Relaxed structures: Pm-3n Nb3Ge(110) on Pbcn W2C(010)

2 cells of Nb3Ge(110) on 3 of W2C(010), with [001] along [001]; the film is strained by +1.2% and −2.8% in the plane and +0.8% along its normal. The learned potential PET-MAD placed the film on the substrate, for up to three pairs of terminations. DFT then relaxed up to 6 Å on each side of the interface, with the rest of the substrate held and the rest of the film rigid, and the same atoms of each slab alone.

The interface (24 C, 16 Ge, 48 Nb and 48 W atoms), relaxed in r2SCAN+rVV10:
136
Lattice="0 5.1941 0 -14.1144 0 0 0 0 40.32" pbc="T T F"
C -11.766 1.294 7.319
C -7.061 1.294 7.319
C -2.356 1.294 7.319
W -10.509 2.858 7.66
W -5.804 2.858 7.66
W -1.1 2.858 7.66
W -13.016 4.918 7.662
W -8.311 4.918 7.662
W -3.607 4.918 7.662
W -10.494 0.4 8.883
W -5.789 0.4 8.883
W -1.085 0.4 8.883
W -13.027 2.187 8.884
W -8.322 2.187 8.884
W -3.617 2.187 8.884
C -11.76 3.89 8.892
C -7.056 3.89 8.892
C -2.351 3.89 8.892
C -9.409 1.295 10.473
C -4.705 1.295 10.473
C 0 1.295 10.473
W -10.627 3.035 10.478
W -5.922 3.035 10.478
W -1.218 3.035 10.478
W -12.899 4.747 10.475
W -8.194 4.747 10.475
W -3.489 4.747 10.475
C -9.409 3.893 11.949
C -4.705 3.893 11.949
C 0 3.893 11.949
W -10.626 0.425 11.953
W -5.921 0.425 11.953
W -1.216 0.425 11.953
W -12.9 2.166 11.953
W -8.195 2.166 11.953
W -3.49 2.166 11.953
C -11.761 1.316 13.508
C -7.059 1.282 13.506
C -2.356 1.285 13.513
W -10.549 3.04 13.499
W -5.842 2.996 13.492
W -1.134 3.002 13.503
W -3.566 4.748 13.507
W -12.984 4.799 13.493
W -8.267 4.755 13.495
W -10.554 0.447 14.984
W -5.829 0.378 14.959
W -1.143 0.416 14.998
W -3.553 2.14 15.003
W -12.978 2.218 14.976
W -8.28 2.173 14.958
C -11.767 3.932 14.984
C -7.053 3.871 14.989
C -2.341 3.868 14.996
C -9.416 1.326 16.544
W -5.911 2.892 16.503
W -10.578 3.088 16.514
W -3.54 4.641 16.544
W -12.911 4.845 16.515
W -8.206 4.785 16.525
C -4.701 1.185 16.571
C -14.089 1.374 16.552
W -1.187 3.079 16.58
W -5.977 0.183 17.944
W -1.259 0.449 17.915
W -12.848 2.387 17.939
W -10.635 0.426 17.977
W -3.449 2.026 18.036
W -8.185 2.255 17.95
C -4.769 3.666 18.073
C -14.09 4.018 18.132
C -9.355 3.986 18.104
Nb -12.896 0.274 19.534
Nb -10.649 2.969 19.533
Nb -3.603 4.59 19.547
Nb -5.86 2.296 19.561
Nb -8.226 5.158 19.653
Nb -1.133 3.095 19.754
Nb -1.293 0.521 20.662
Nb -8.28 2.655 20.84
Nb -10.908 0.816 21.291
Nb -3.843 1.766 21.288
Nb -12.655 3.363 21.275
Nb -5.584 4.394 21.305
Ge -2.989 4.158 22.335
Ge -13.449 1.044 22.439
Ge -6.39 1.551 22.386
Ge -10.148 3.654 22.427
Nb -0.308 3.779 23.122
Nb -9.148 1.159 23.151
Nb -2.132 1.458 23.241
Nb -7.34 4.021 23.182
Nb -4.755 0.149 24.147
Nb -11.827 2.461 24.151
Nb -4.698 2.762 24.16
Nb -11.773 5.046 24.162
Nb -7.369 1.311 25.038
Nb -0.312 1.311 25.038
Nb -9.16 3.908 25.043
Nb -2.103 3.908 25.043
Ge -10.029 1.311 25.963
Ge -2.972 1.311 25.963
Ge -13.558 3.909 25.962
Ge -6.501 3.909 25.962
Nb -12.689 1.314 26.884
Nb -5.632 1.314 26.884
Nb -10.901 3.908 26.885
Nb -3.844 3.908 26.885
Nb -8.265 0.018 27.793
Nb -1.208 0.018 27.793
Nb -8.263 2.614 27.792
Nb -1.206 2.614 27.792
Nb -10.899 1.314 28.715
Nb -3.841 1.314 28.715
Nb -12.69 3.912 28.718
Nb -5.633 3.912 28.718
Ge -13.541 1.315 29.61
Ge -6.484 1.315 29.61
Ge -10.048 3.911 29.609
Ge -2.991 3.911 29.609
Nb -9.065 1.315 30.524
Nb -2.007 1.315 30.524
Nb -7.467 3.91 30.528
Nb -0.41 3.91 30.528
Nb -11.795 0.02 31.428
Nb -4.737 0.02 31.428
Nb -11.792 2.616 31.429
Nb -4.734 2.616 31.429
Nb -7.26 1.317 32.434
Nb -0.203 1.317 32.434
Nb -9.267 3.916 32.436
Nb -2.209 3.916 32.436
Ge -9.999 1.32 33.038
Ge -2.942 1.32 33.038
Ge -13.59 3.914 33.04
Ge -6.532 3.914 33.04

The strained slab of Pm-3n Nb3Ge(110) alone (16 Ge and 48 Nb atoms), relaxed in r2SCAN+rVV10:
64
Lattice="0 5.1941 0 -14.1144 0 0 0 0 26.88" pbc="T T F"
Nb -12.858 1.299 6.755
Nb -5.801 1.299 6.755
Nb -10.645 3.895 6.755
Nb -3.588 3.895 6.755
Nb -8.222 -0.001 7.688
Nb -1.165 -0.001 7.688
Nb -8.223 2.597 7.688
Nb -1.166 2.597 7.688
Nb -10.903 1.298 8.32
Nb -3.846 1.298 8.32
Nb -12.599 3.895 8.321
Nb -5.542 3.895 8.321
Ge -13.487 1.298 9.424
Ge -6.43 1.298 9.424
Ge -10.015 3.895 9.424
Ge -2.958 3.895 9.424
Nb -9.11 1.298 10.284
Nb -2.053 1.298 10.284
Nb -7.336 3.895 10.284
Nb -0.279 3.895 10.284
Nb -11.752 0 11.194
Nb -4.694 0 11.194
Nb -11.751 2.597 11.194
Nb -4.694 2.597 11.194
Nb -7.327 1.298 12.105
Nb -0.269 1.298 12.105
Nb -9.118 3.894 12.111
Nb -2.061 3.894 12.111
Ge -9.986 1.298 13.03
Ge -2.929 1.298 13.03
Ge -13.516 3.895 13.029
Ge -6.458 3.895 13.029
Nb -12.646 1.3 13.951
Nb -5.589 1.3 13.951
Nb -10.858 3.894 13.952
Nb -3.801 3.894 13.952
Nb -8.222 0.004 14.86
Nb -1.165 0.004 14.86
Nb -8.22 2.6 14.859
Nb -1.163 2.6 14.859
Nb -10.856 1.3 15.782
Nb -3.799 1.3 15.782
Nb -12.647 3.898 15.785
Nb -5.59 3.898 15.785
Ge -13.499 1.301 16.677
Ge -6.442 1.301 16.677
Ge -10.006 3.897 16.676
Ge -2.948 3.897 16.676
Nb -9.022 1.301 17.591
Nb -1.965 1.301 17.591
Nb -7.424 3.897 17.595
Nb -0.367 3.897 17.595
Nb -11.752 0.006 18.495
Nb -4.695 0.006 18.495
Nb -11.749 2.602 18.496
Nb -4.692 2.602 18.496
Nb -7.217 1.303 19.501
Nb -0.16 1.303 19.501
Nb -9.224 3.902 19.504
Nb -2.167 3.902 19.504
Ge -9.956 1.306 20.105
Ge -2.899 1.306 20.105
Ge -13.547 3.9 20.107
Ge -6.49 3.9 20.107

The interface (24 C, 16 Ge, 48 Nb and 48 W atoms), relaxed in r2SCAN+rVV10:
136
Lattice="0 5.1941 0 -14.1144 0 0 0 0 40.32" pbc="T T F"
C -11.767 3.896 7.314
C -7.062 3.896 7.314
C -2.357 3.896 7.314
W -10.771 0.396 7.6
W -6.066 0.396 7.6
W -1.361 0.396 7.6
W -12.745 2.192 7.603
W -8.04 2.192 7.603
W -3.335 2.192 7.603
C -9.411 1.294 8.941
C -4.706 1.294 8.941
C -0.001 1.294 8.941
W -10.602 3.009 8.948
W -5.897 3.009 8.948
W -1.192 3.009 8.948
W -12.921 4.775 8.949
W -8.216 4.775 8.949
W -3.511 4.775 8.949
W -10.614 0.425 10.47
W -5.91 0.425 10.47
W -1.205 0.425 10.47
W -12.911 2.167 10.467
W -8.207 2.167 10.467
W -3.502 2.167 10.467
C -9.41 3.893 10.457
C -4.705 3.893 10.457
C 0 3.893 10.457
C -11.762 1.299 12.007
C -7.057 1.299 12.007
C -2.352 1.299 12.007
W -10.549 3.02 11.981
W -5.844 3.02 11.981
W -1.139 3.02 11.981
W -12.976 4.77 11.983
W -8.271 4.77 11.983
W -3.566 4.77 11.983
W -10.551 0.418 13.482
W -5.851 0.428 13.488
W -1.146 0.402 13.477
W -12.968 2.167 13.491
W -8.267 2.2 13.473
W -3.562 2.171 13.485
C -11.764 3.894 13.46
C -7.048 3.903 13.468
C -2.361 3.887 13.471
C -9.405 1.324 15.032
C -4.707 1.301 15.042
C -0.005 1.265 15.031
W -10.612 3.042 15.015
W -5.918 3.029 15.035
W -1.217 2.975 15.014
W -12.908 4.741 15.02
W -8.197 4.807 15.01
W -3.49 4.775 15.036
W -1.206 0.349 16.516
W -10.613 0.446 16.527
W -5.919 0.467 16.542
W -12.903 2.123 16.524
W -8.187 2.26 16.494
C -14.101 3.838 16.493
C -9.404 3.941 16.505
C -4.716 3.897 16.511
W -3.505 2.139 16.558
W -1.135 2.825 17.98
W -10.61 3.012 17.983
W -12.942 4.732 18.02
W -3.507 4.718 18.004
W -8.308 4.975 18.008
C -11.719 1.237 18.139
C -2.318 1.177 18.149
C -7.122 1.47 18.118
W -5.852 3.104 18.076
Nb -5.914 0.535 19.537
Nb -10.554 0.099 19.638
Nb -13.054 2.188 19.551
Nb -3.503 2.182 19.631
Nb -8.211 2.876 19.58
Nb -1.125 4.92 19.57
Nb -10.661 2.578 20.833
Nb -3.632 4.719 20.801
Nb -7.944 0.789 21.31
Nb -0.939 1.895 21.301
Nb -13.235 4.429 21.293
Nb -6.236 3.472 21.355
Ge -5.389 1.06 22.364
Ge -12.535 1.596 22.447
Ge -8.79 3.675 22.419
Ge -1.651 4.232 22.468
Nb -2.7 1.477 23.148
Nb -9.722 1.198 23.184
Nb -11.515 4.076 23.189
Nb -4.537 3.771 23.289
Nb -0.029 0.204 24.209
Nb -7.079 2.469 24.184
Nb -0.084 2.788 24.187
Nb -7.146 5.082 24.169
Nb -11.54 1.337 25.074
Nb -4.482 1.337 25.074
Nb -9.748 3.935 25.069
Nb -2.691 3.935 25.069
Ge -8.88 1.338 25.993
Ge -1.823 1.338 25.993
Ge -12.408 3.935 25.993
Ge -5.351 3.935 25.993
Nb -13.28 1.337 26.916
Nb -6.223 1.337 26.916
Nb -8.011 3.937 26.914
Nb -0.954 3.937 26.914
Nb -10.643 0.043 27.823
Nb -3.585 0.043 27.823
Nb -10.644 2.641 27.824
Nb -3.587 2.641 27.824
Nb -8.012 1.341 28.749
Nb -0.955 1.341 28.749
Nb -13.278 3.937 28.745
Nb -6.221 3.937 28.745
Ge -12.428 1.34 29.64
Ge -5.37 1.34 29.64
Ge -8.864 3.938 29.641
Ge -1.806 3.938 29.641
Nb -9.846 1.339 30.558
Nb -2.789 1.339 30.558
Nb -11.444 3.938 30.555
Nb -4.387 3.938 30.555
Nb -7.114 0.045 31.459
Nb -0.057 0.045 31.459
Nb -7.117 2.643 31.458
Nb -0.06 2.643 31.458
Nb -11.646 1.345 32.467
Nb -4.589 1.345 32.467
Nb -9.639 3.94 32.465
Nb -2.582 3.94 32.465
Ge -8.912 1.343 33.071
Ge -1.854 1.343 33.071
Ge -12.378 3.943 33.068
Ge -5.321 3.943 33.068

The interface (24 C, 16 Ge, 48 Nb and 48 W atoms), relaxed in r2SCAN+rVV10:
136
Lattice="0 5.1941 0 -14.1144 0 0 0 0 40.32" pbc="T T F"
C -11.767 3.896 7.114
C -7.062 3.896 7.114
C -2.357 3.896 7.114
W -10.771 0.396 7.4
W -6.066 0.396 7.4
W -1.361 0.396 7.4
W -12.745 2.192 7.403
W -8.04 2.192 7.403
W -3.335 2.192 7.403
C -9.411 1.294 8.74
C -4.706 1.294 8.74
C -0.001 1.294 8.74
W -10.602 3.009 8.748
W -5.897 3.009 8.748
W -1.192 3.009 8.748
W -12.921 4.775 8.749
W -8.216 4.775 8.749
W -3.511 4.775 8.749
W -10.614 0.425 10.27
W -5.91 0.425 10.27
W -1.205 0.425 10.27
W -12.911 2.167 10.267
W -8.207 2.167 10.267
W -3.502 2.167 10.267
C -9.41 3.893 10.257
C -4.705 3.893 10.257
C 0 3.893 10.257
C -11.762 1.299 11.807
C -7.057 1.299 11.807
C -2.352 1.299 11.807
W -10.549 3.02 11.781
W -5.844 3.02 11.781
W -1.139 3.02 11.781
W -12.976 4.77 11.783
W -8.271 4.77 11.783
W -3.566 4.77 11.783
W -10.556 0.423 13.309
W -5.861 0.403 13.268
W -1.137 0.435 13.296
W -12.946 2.178 13.299
W -8.26 2.156 13.322
W -3.568 2.188 13.26
C -11.743 3.895 13.282
C -7.087 3.897 13.271
C -2.335 3.898 13.253
C -4.745 1.288 14.803
C -0.004 1.317 14.822
W -5.925 3.007 14.79
W -1.199 3.044 14.817
W -12.908 4.783 14.821
W -3.518 4.787 14.764
C -9.405 1.285 14.86
W -10.601 3.022 14.863
W -8.2 4.748 14.878
W -3.476 2.206 16.166
W -5.947 0.397 16.319
W -12.897 2.191 16.3
C -4.698 3.91 16.256
C 0.001 3.927 16.337
W -10.563 0.411 16.397
W -8.231 2.113 16.415
C -9.39 3.85 16.414
W -1.112 0.531 16.452
W -3.432 4.881 17.646
W -5.927 2.915 17.679
W -1.253 3.159 17.845
W -12.819 4.661 17.828
C -11.763 1.274 17.886
C -2.354 1.427 17.877
W -10.704 3.061 17.878
W -8.219 4.727 17.955
C -7.168 1.3 18.178
Nb -5.551 0.181 19.178
Nb -13.305 1.958 19.181
Nb -3.769 2.37 19.156
Nb -10.629 0.539 19.602
Ge -9.271 3.191 19.995
Nb -0.33 4.751 20.094
Nb -6.732 2.993 20.31
Ge -2.965 4.964 20.294
Nb -8.054 0.593 20.693
Nb -1.501 2.355 20.924
Nb -11.728 3.445 20.978
Nb -5.157 0.78 21.727
Nb -12.553 0.95 21.693
Nb -4.541 3.387 21.778
Ge -10.099 1.581 22.6
Ge -13.842 3.906 22.696
Ge -6.858 4.209 22.794
Ge -3.024 1.54 22.94
Nb -9.52 4.178 22.87
Nb -2.361 4.124 23.296
Nb -0.4 1.353 23.431
Nb -7.438 1.616 23.356
Nb -11.921 0.15 24.359
Nb -11.941 2.731 24.382
Nb -4.942 0.143 24.497
Nb -4.911 2.739 24.52
Nb -9.342 1.461 25.32
Nb -2.285 1.461 25.32
Nb -7.551 4.059 25.314
Nb -0.494 4.059 25.314
Ge -13.74 1.462 26.238
Ge -6.683 1.462 26.238
Ge -10.21 4.058 26.239
Ge -3.153 4.058 26.239
Nb -11.082 1.461 27.161
Nb -4.025 1.461 27.161
Nb -12.87 4.061 27.16
Nb -5.813 4.061 27.16
Nb -8.448 0.166 28.047
Nb -1.39 0.166 28.047
Nb -8.446 2.762 28.047
Nb -1.389 2.762 28.047
Nb -12.861 1.462 28.987
Nb -5.804 1.462 28.987
Nb -11.052 4.061 29.011
Nb -3.995 4.061 29.011
Ge -10.222 1.464 29.83
Ge -3.165 1.464 29.83
Ge -13.754 4.061 29.84
Ge -6.697 4.061 29.84
Nb -7.639 1.464 30.769
Nb -0.582 1.464 30.769
Nb -9.276 4.062 30.938
Nb -2.219 4.062 30.938
Nb -12 0.182 31.647
Nb -4.943 0.182 31.647
Nb -12.009 2.753 31.645
Nb -4.952 2.753 31.645
Nb -9.403 1.474 32.536
Nb -2.345 1.474 32.536
Nb -7.333 4.061 32.625
Nb -0.276 4.061 32.625
Ge -13.802 1.465 33.296
Ge -6.745 1.465 33.296

The strained slab of Pm-3n Nb3Ge(110) alone (16 Ge and 48 Nb atoms), relaxed in r2SCAN+rVV10:
64
Lattice="0 5.1941 0 -14.1144 0 0 0 0 28" pbc="T T F"
Ge -10.321 4.08 6.885
Ge -3.264 4.079 6.884
Nb -10.905 1.483 7.587
Nb -3.848 1.482 7.587
Nb -12.998 4.082 7.684
Nb -5.941 4.077 7.684
Nb -8.548 0.176 8.573
Nb -1.491 0.175 8.573
Nb -8.547 2.788 8.572
Nb -1.489 2.787 8.572
Nb -12.88 1.481 9.303
Nb -5.822 1.481 9.303
Nb -11.245 4.077 9.436
Nb -4.187 4.077 9.436
Ge -10.314 1.481 10.354
Ge -3.257 1.481 10.354
Ge -13.832 4.079 10.381
Ge -6.774 4.079 10.381
Nb -7.635 1.481 11.205
Nb -0.578 1.482 11.205
Nb -9.424 4.079 11.236
Nb -2.366 4.078 11.236
Nb -12.067 0.19 12.162
Nb -5.01 0.19 12.162
Nb -12.067 2.772 12.162
Nb -5.01 2.772 12.162
Nb -9.437 1.48 13.081
Nb -2.379 1.48 13.081
Nb -7.645 4.077 13.076
Nb -0.588 4.077 13.076
Ge -13.835 1.481 14
Ge -6.777 1.481 14
Ge -10.305 4.077 14
Ge -3.248 4.077 14
Nb -11.177 1.48 14.922
Nb -4.12 1.48 14.922
Nb -12.965 4.08 14.921
Nb -5.908 4.08 14.921
Nb -8.542 0.185 15.808
Nb -1.485 0.185 15.808
Nb -8.54 2.781 15.808
Nb -1.483 2.781 15.808
Nb -12.956 1.481 16.749
Nb -5.898 1.481 16.749
Nb -11.147 4.08 16.773
Nb -4.09 4.08 16.773
Ge -10.316 1.483 17.592
Ge -3.259 1.483 17.592
Ge -13.849 4.08 17.601
Ge -6.792 4.08 17.601
Nb -7.734 1.483 18.53
Nb -0.677 1.483 18.53
Nb -9.371 4.081 18.699
Nb -2.314 4.081 18.699
Nb -12.095 0.201 19.409
Nb -5.038 0.201 19.409
Nb -12.103 2.772 19.406
Nb -5.046 2.772 19.406
Nb -9.497 1.493 20.298
Nb -2.44 1.493 20.298
Nb -7.428 4.08 20.387
Nb -0.371 4.08 20.387
Ge -13.897 1.484 21.058
Ge -6.84 1.484 21.058
